Relaxed structures: P-6m2 ZrTe(10-10) on Pm-3m FeCo(110)

3 cells of ZrTe(10-10) on 4 of FeCo(110), with [0001] along [1-10]; the film is strained by +3.2% and −0.4% in the plane and −1.5% along its normal. The learned potential PET-MAD placed the film on the substrate, for up to three pairs of terminations. DFT then relaxed up to 6 Å on each side of the interface, with the rest of the substrate held and the rest of the film rigid, and the same atoms of each slab alone.

The interface (24 Co, 24 Fe, 12 Te and 12 Zr atoms), relaxed in r2SCAN+rVV10:
72
Lattice="0 3.9993 0 -11.3118 0 0 0 0 35.84" pbc="T T F"
Co -9.898 0 6.679
Co -7.07 0 6.679
Co -4.242 0 6.679
Co -1.414 0 6.679
Fe -8.484 2 6.679
Fe -5.656 2 6.679
Fe -2.828 2 6.679
Fe 0 2 6.679
Fe -8.484 0 8.679
Fe -5.656 0 8.679
Fe -2.828 0 8.679
Fe 0 0 8.679
Co -9.898 2 8.679
Co -7.07 2 8.679
Co -4.242 2 8.679
Co -1.414 2 8.679
Co -9.898 0 10.678
Co -7.07 0 10.678
Co -4.242 0 10.678
Co -1.414 0 10.678
Fe -8.484 2 10.678
Fe -5.656 2 10.678
Fe -2.828 2 10.678
Fe 0 2 10.678
Fe -8.486 0.001 12.675
Fe -2.826 0.001 12.671
Fe 0.001 0.002 12.67
Co -9.895 2 12.667
Co -7.069 1.999 12.671
Co -4.245 1.999 12.668
Co -1.415 2 12.665
Fe -5.656 3.999 12.673
Co -9.902 0.003 14.672
Co -4.238 0.001 14.677
Co -1.413 0.002 14.663
Fe -11.307 2.007 14.656
Fe -8.479 1.999 14.672
Fe -5.658 1.995 14.67
Fe -2.836 2.001 14.66
Co -7.071 3.999 14.678
Co -1.414 2.004 16.542
Co -9.905 2.014 16.572
Co -7.06 2.021 16.622
Co -4.245 2.019 16.609
Fe -8.476 3.968 16.701
Fe -5.662 3.969 16.679
Fe -2.818 3.961 16.7
Fe -0.01 3.967 16.742
Te -1.727 1.216 18.904
Te -9.286 1.26 18.906
Te -5.499 1.367 18.873
Zr -7.39 3.301 19.918
Zr -11.152 3.262 19.97
Zr -3.626 3.283 19.957
Te -11.16 1.262 22.117
Te -7.388 1.29 22.087
Te -3.619 1.282 22.105
Zr -9.27 3.276 23.168
Zr -5.507 3.28 23.164
Zr -1.735 3.273 23.177
Te -9.274 1.278 25.32
Te -5.504 1.278 25.32
Te -1.733 1.278 25.32
Zr -11.161 3.277 26.422
Zr -7.39 3.277 26.422
Zr -3.62 3.277 26.422
Te -11.172 1.279 28.62
Te -7.402 1.279 28.62
Te -3.631 1.279 28.62
Zr -9.289 3.28 29.196
Zr -5.518 3.28 29.196
Zr -1.748 3.28 29.196

The strained slab of P-6m2 ZrTe(10-10) alone (12 Te and 12 Zr atoms), relaxed in r2SCAN+rVV10:
24
Lattice="0 3.9993 0 -11.3118 0 0 0 0 24" pbc="T T F"
Te -9.298 1.017 6.789
Te -5.527 1.017 6.789
Te -1.757 1.017 6.789
Zr -11.183 3.017 8.014
Zr -7.412 3.017 8.014
Zr -3.641 3.017 8.014
Te -11.181 1.017 10.142
Te -7.411 1.017 10.142
Te -3.64 1.017 10.142
Zr -9.295 3.017 11.202
Zr -5.525 3.017 11.202
Zr -1.754 3.017 11.202
Te -9.296 1.017 13.362
Te -5.526 1.017 13.362
Te -1.755 1.017 13.362
Zr -11.183 3.016 14.463
Zr -7.412 3.016 14.463
Zr -3.642 3.016 14.463
Te -11.194 1.018 16.661
Te -7.424 1.018 16.661
Te -3.653 1.018 16.661
Zr -9.311 3.019 17.238
Zr -5.54 3.019 17.238
Zr -1.769 3.019 17.238
